Relaxed structures: V on AlSb(110)

The contact is strained to fit the semiconductor's face, in one or more orientations, and the learned potential PET-MAD chose the terminations. DFT then relaxed each cell, with the semiconductor's middle held.

A periodic cell with two interfaces (Al26Sb26V46), relaxed in r2SCAN:
98
Lattice="0 6.1803 0 -8.7402 0 0 2.9823 -3.0343 39.0538" pbc="T T T"
Al -4.37 0 1.093
Al 0 0 1.093
Sb -6.555 1.545 1.093
Sb -2.185 1.545 1.093
Al -6.555 3.09 3.278
Al -2.185 3.09 3.278
Sb -4.37 4.635 3.278
Sb 0 4.635 3.278
Al -4.37 0 5.463
Al 0 0 5.463
Sb -6.555 1.545 5.463
Sb -2.185 1.545 5.463
Al -6.543 3.1 7.636
Al -2.2 3.101 7.631
Sb -0.001 4.624 7.647
Sb -4.372 4.659 7.659
Al 0.003 0.039 9.79
Sb -2.189 1.535 9.794
Sb -6.558 1.552 9.816
Al -4.384 -0.007 9.872
Al -6.693 3.143 11.948
Al -2.086 3.159 11.89
Sb -4.372 4.567 12.038
Sb -0.012 4.892 12.095
Sb -1.814 2.113 14.346
Sb -7.239 2.132 14.428
V -1.551 -0.954 14.636
Al -7.431 -0.906 14.688
Al -4.527 -0.9 14.668
V -4.496 2.298 14.794
V -0.249 0.615 16.075
V -0.227 3.704 16.091
V -3.109 0.65 16.2
V -3.089 3.71 16.213
V -5.91 0.673 16.264
V -5.95 3.705 16.268
V -1.688 -0.935 17.576
V 1.261 -0.931 17.564
V -1.652 2.149 17.642
V 1.231 2.146 17.608
V -4.584 -0.912 17.708
V -4.576 2.174 17.726
V -0.228 0.626 19.004
V -0.236 3.653 18.995
V -6.088 0.583 19.13
V -6.094 3.723 19.129
V -3.158 0.606 19.156
V -3.149 3.72 19.16
V -1.677 -0.931 20.561
V 1.189 -0.947 20.57
V 1.22 2.142 20.614
V -1.724 2.159 20.565
V -4.654 -0.921 20.7
V -4.655 2.162 20.699
V -0.214 0.627 22.048
V -3.168 0.665 22.145
V -3.162 3.706 22.145
V -0.216 3.705 22.055
V -6.061 0.597 22.214
V -6.057 3.733 22.207
V -1.617 -0.886 23.505
V -1.629 2.21 23.533
V -4.57 -0.897 23.646
V 1.301 -0.914 23.569
V 1.261 2.183 23.636
V -4.534 2.204 23.68
V -2.983 0.669 24.968
V -0.112 0.652 25.015
V -2.945 3.803 24.974
V -0.125 3.773 25.029
V -6.009 0.653 25.145
V -6.03 3.754 25.162
V -1.525 -0.769 26.421
Al -4.468 2.231 26.552
Al -1.548 2.233 26.563
V 1.422 2.175 26.601
Sb -4.269 -0.909 26.804
Sb 1.152 -0.938 26.898
Sb -5.767 1.846 29.142
Sb -1.388 1.534 29.2
Al -3.703 0.101 29.282
Al 0.894 0.12 29.346
Sb -3.57 -1.49 31.415
Sb 0.794 -1.51 31.436
Al -1.4 3.122 31.38
Al -5.75 3.183 31.44
Al -3.573 0.056 33.591
Al 0.797 0.056 33.591
Sb -5.758 1.601 33.591
Sb -1.388 1.601 33.591
Sb -3.573 -1.489 35.776
Sb 0.797 -1.489 35.776
Al -5.758 3.146 35.776
Al -1.388 3.146 35.776
Al -3.573 0.056 37.961
Al 0.797 0.056 37.961
Sb -5.758 1.601 37.961
Sb -1.388 1.601 37.961

A periodic cell with two interfaces (Al26Sb22V55), relaxed in r2SCAN:
103
Lattice="4.3701 6.1803 0 -4.3701 6.1803 0 -0.0142 6.2397 38.3667" pbc="T T T"
Al 0 6.18 1.093
Sb -2.185 7.725 1.093
Sb 2.185 7.725 1.093
Al 0 12.361 1.093
Sb 0 4.635 3.278
Al -2.185 9.27 3.278
Al 2.185 9.27 3.278
Sb 0 10.816 3.278
Al 0 6.18 5.463
Sb -2.185 7.725 5.463
Sb 2.185 7.725 5.463
Al 0 12.361 5.463
Sb 0.004 4.623 7.516
Al -2.177 9.259 7.673
Al 2.182 9.261 7.674
Sb 0.001 10.872 7.849
V -0.004 3.342 9.923
Sb -2.288 7.653 9.88
Sb 2.283 7.652 9.88
Al -0.003 6.044 9.982
Al -1.933 10.777 10.15
Al 1.929 10.776 10.151
V -0.004 7.811 11.939
V -0.003 13.882 11.901
V -0.003 4.558 12.014
Al -0.003 10.768 12.078
V -2.119 6.217 12.199
V 2.111 6.216 12.198
V -2.283 9.196 12.178
V 2.276 9.195 12.179
V -0.004 3.044 14.046
V -0.004 6.149 14.009
V -2.197 7.677 14.088
V 2.188 7.677 14.088
V -0.004 9.123 14.124
V -2.157 10.79 14.082
V 2.149 10.79 14.083
V -0.004 12.411 14.145
V -0.005 4.59 16.032
V -2.2 6.104 16.077
V 2.19 6.103 16.077
V -0.005 7.644 16.123
V -2.174 9.238 16.067
V 2.164 9.238 16.068
V -0.005 10.76 16.09
V -0.005 13.873 16.133
V -0.005 3.044 18.017
V -0.005 6.132 18.019
V -2.187 7.676 18.067
V 2.176 7.676 18.068
V -0.005 9.239 18.127
V -2.184 10.768 18.074
V 2.173 10.768 18.074
V -0.006 12.296 18.172
V -0.006 4.629 20.03
V -0.006 7.775 20.044
V -2.21 9.261 20.089
V 2.199 9.261 20.09
V -0.005 10.801 20.113
V -2.211 12.355 20.085
V 2.2 12.355 20.085
V -0.006 13.854 20.07
V -0.006 6.365 21.976
V -0.006 15.383 22.022
V -2.184 7.78 22.14
V 2.172 7.78 22.14
V -0.006 9.276 22.116
V -2.251 10.899 22.091
V 2.24 10.899 22.091
V -0.006 12.508 22.089
V -0.006 11.033 23.84
Al -0.006 4.666 23.973
V -2.111 9.433 24.034
V 2.1 9.434 24.035
V -2.176 12.439 24.09
V 2.164 12.438 24.091
V -0.006 7.791 24.193
V -0.006 14.138 24.237
Al -0.006 9.697 25.889
Al -0.008 5.964 26.139
Al -0.007 12.254 26.068
Sb -2.226 7.91 26.293
Sb 2.212 7.909 26.293
Sb -0.01 4.709 28.494
Sb -0.009 10.94 28.518
Al 2.175 9.35 28.565
Al -2.194 9.35 28.565
Al -0.012 6.221 30.706
Sb -2.211 13.965 30.725
Sb 2.187 13.965 30.725
Al -0.012 12.458 30.761
Al -2.199 9.33 32.904
Al 2.171 9.33 32.904
Sb -0.014 10.875 32.904
Sb -0.014 17.055 32.904
Al -0.014 6.24 35.089
Al -0.014 12.42 35.089
Sb -2.199 13.965 35.089
Sb 2.171 13.965 35.089
Al -2.199 9.33 37.274
Al 2.171 9.33 37.274
Sb -0.014 10.875 37.274
Sb -0.014 17.055 37.274

A periodic cell with two interfaces (Al24Sb25V49), relaxed in r2SCAN:
98
Lattice="4.3701 6.1803 0 -4.3701 6.1803 0 0.0134 -1.4873 37.5383" pbc="T T T"
Al 0 0 1.093
Al 0 6.18 1.093
Sb -2.185 7.725 1.093
Sb 2.185 7.725 1.093
Al -2.185 3.09 3.278
Al 2.185 3.09 3.278
Sb 0 4.635 3.278
Sb 0 10.816 3.278
Al 0 0 5.463
Al 0 6.18 5.463
Sb -2.185 7.725 5.463
Sb 2.185 7.725 5.463
Al -2.187 3.284 7.459
Sb 0.093 4.628 7.657
Sb -0.094 10.813 7.659
Al 2.186 2.938 7.757
Sb 2.177 8.012 9.646
Al 0.272 6.144 9.853
Al 4.095 6.154 9.854
Sb -2.18 7.49 10.021
Sb -0.603 10.256 11.948
V -0.78 1.876 11.987
Sb 0.593 4.067 11.953
V 2.175 6.169 11.958
V 0.759 8.058 11.991
Al -2.195 4.131 12.23
V -3.503 6.441 12.174
V -0.874 6.431 12.175
V 0.742 2.031 14.182
V 0.705 6.171 14.207
V 3.645 6.172 14.205
V -0.763 8.204 14.191
V 2.176 8.206 14.197
V 2.178 4.117 14.3
V -2.199 6.133 14.318
V -0.731 4.079 14.39
V 0.707 10.264 14.39
V -0.736 2.025 16.382
V 0.72 4.095 16.425
V 2.175 6.142 16.38
V -3.653 6.162 16.392
V -0.741 6.157 16.402
V -2.2 8.23 16.364
V 0.723 8.202 16.422
V -0.734 10.278 16.434
V -2.191 4.09 16.5
V 0.737 2.029 18.601
V -0.72 4.094 18.639
V 2.192 4.098 18.639
V -2.193 6.173 18.605
V 3.65 6.169 18.636
V -0.715 8.203 18.609
V 2.181 8.205 18.617
V 0.731 10.272 18.646
V 0.725 6.161 18.65
V -0.782 2.034 20.8
V -2.166 4.098 20.772
V 0.763 4.098 20.838
V -3.629 6.182 20.835
V -0.705 6.153 20.812
V -2.094 8.217 20.762
V -0.704 10.303 20.826
V 2.204 6.163 20.898
V 0.774 8.195 20.865
V -0.682 4.179 22.838
V 0.761 10.209 22.846
Al 0.718 2.063 22.887
V -2.113 6.165 22.936
V -0.679 8.243 22.953
V 2.246 4.156 23.135
V 3.722 6.04 23.063
V 0.713 6.196 23.092
V 2.23 8.171 23.147
Sb -2.151 4.382 25.076
Al 0.562 3.98 25.184
Sb -2.122 7.655 25.153
Al -0.474 10.112 25.195
Sb 2.289 6.335 25.37
Sb 0.037 3.168 27.739
Al 2.196 7.817 27.674
Sb -0.021 9.335 27.755
Al -2.181 7.847 27.898
Al 0.033 4.703 29.907
Sb -2.175 6.172 29.94
Sb 2.198 6.266 29.87
Al -0.01 10.883 29.911
Sb 0.013 3.148 32.076
Al -2.172 7.783 32.076
Al 2.198 7.783 32.076
Sb 0.013 9.328 32.076
Al 0.013 4.693 34.261
Sb -2.172 6.238 34.261
Sb 2.199 6.238 34.261
Al 0.013 10.873 34.261
Sb 0.013 3.148 36.446
Al -2.172 7.783 36.446
Al 2.198 7.783 36.446
Sb 0.013 9.328 36.446

A periodic cell with two interfaces (Al24Sb22V59), relaxed in r2SCAN:
105
Lattice="4.3701 6.1803 0 -4.3701 6.1803 0 -2.5697 -0.9313 37.652" pbc="T T T"
Al -4.37 6.18 1.093
Al 0 6.18 1.093
Sb -2.185 7.725 1.093
Sb 2.185 7.725 1.093
Al -2.185 3.09 3.278
Sb 0 4.635 3.278
Al -2.185 9.27 3.278
Sb 0 10.816 3.278
Al -4.37 6.18 5.463
Al 0 6.18 5.463
Sb -2.185 7.725 5.463
Sb 2.185 7.725 5.463
Al -2.218 3.189 7.531
Sb -0.008 4.684 7.633
Sb -0.069 10.794 7.598
Al -2.226 9.225 7.713
Sb -2.308 7.161 10.013
Sb 1.893 8.312 9.988
Al 0.247 5.9 10.051
Al -3.844 4.734 10.203
Al 1.806 3.704 10.296
V -0.576 2.757 12.089
V -0.146 7.647 12.088
V -1.585 5.552 12.223
V 2.285 6.8 12.155
V -2.898 3.496 12.329
V 0.761 4.845 12.342
V -3.947 6.323 12.298
Al -1.038 10.398 12.363
V -2.599 8.357 12.469
V -0.123 1.47 14.399
V -2.56 2.121 14.35
V -1.112 4.188 14.372
V -3.532 4.901 14.399
V 2.757 5.643 14.448
V 0.347 6.278 14.379
V -2.075 6.918 14.446
V 1.33 3.525 14.483
V -0.579 8.956 14.473
V -0.625 2.838 16.589
V -3.053 3.538 16.556
V 0.839 4.879 16.572
V -1.595 5.588 16.593
V -4.034 6.273 16.599
V 2.289 6.966 16.58
V -0.126 7.633 16.606
V -2.556 8.321 16.618
V -1.094 10.387 16.651
V 0.352 6.261 18.747
V -0.145 1.47 18.799
V -2.557 2.144 18.753
V 1.323 3.53 18.813
V -1.113 4.214 18.773
V -3.534 4.905 18.804
V 2.78 5.58 18.798
V -2.073 6.978 18.791
V -0.619 9.013 18.824
V -2.073 0.768 20.948
V -0.652 2.833 20.948
V -1.596 5.605 20.922
V -3.034 3.53 20.99
V 0.831 4.92 20.995
V -4.014 6.251 21.009
V -0.125 7.636 20.982
V -2.579 8.364 21.002
V -1.095 10.384 21.018
V -1.13 4.198 23.044
V 0.342 6.261 23.11
V -2.094 7.008 23.09
V -4.498 7.58 23.076
V -0.622 9.077 23.145
V -2.585 2.184 23.153
V 1.291 3.516 23.2
V -3.515 4.926 23.243
V -1.579 11.748 23.153
V -0.216 7.834 25.041
Al -0.638 2.753 25.164
V 0.86 4.707 25.198
V -4.062 6.397 25.353
V -3.14 3.511 25.506
Sb -1.577 5.66 25.47
V -1.074 10.45 25.473
Sb -2.243 0.713 25.589
V -2.559 8.387 25.555
Al -4.004 5.084 27.532
Al -0.401 8.482 27.541
Al -4.261 7.814 27.601
Sb -2.671 10.117 27.765
Sb -2.232 3.207 28.234
Sb -0.45 6.941 29.879
Al -2.465 5.205 30.035
Sb -4.71 6.71 30.042
Al 1.705 5.348 30.064
Al -0.385 2.159 32.189
Sb -2.57 3.704 32.189
Al -0.385 8.339 32.189
Sb -2.57 9.884 32.189
Al -2.57 5.249 34.374
Al 1.8 5.249 34.374
Sb -4.755 6.794 34.374
Sb -0.385 6.794 34.374
Al -0.385 2.159 36.559
Sb -2.57 3.704 36.559
Al -0.385 8.339 36.559
Sb -2.57 9.884 36.559
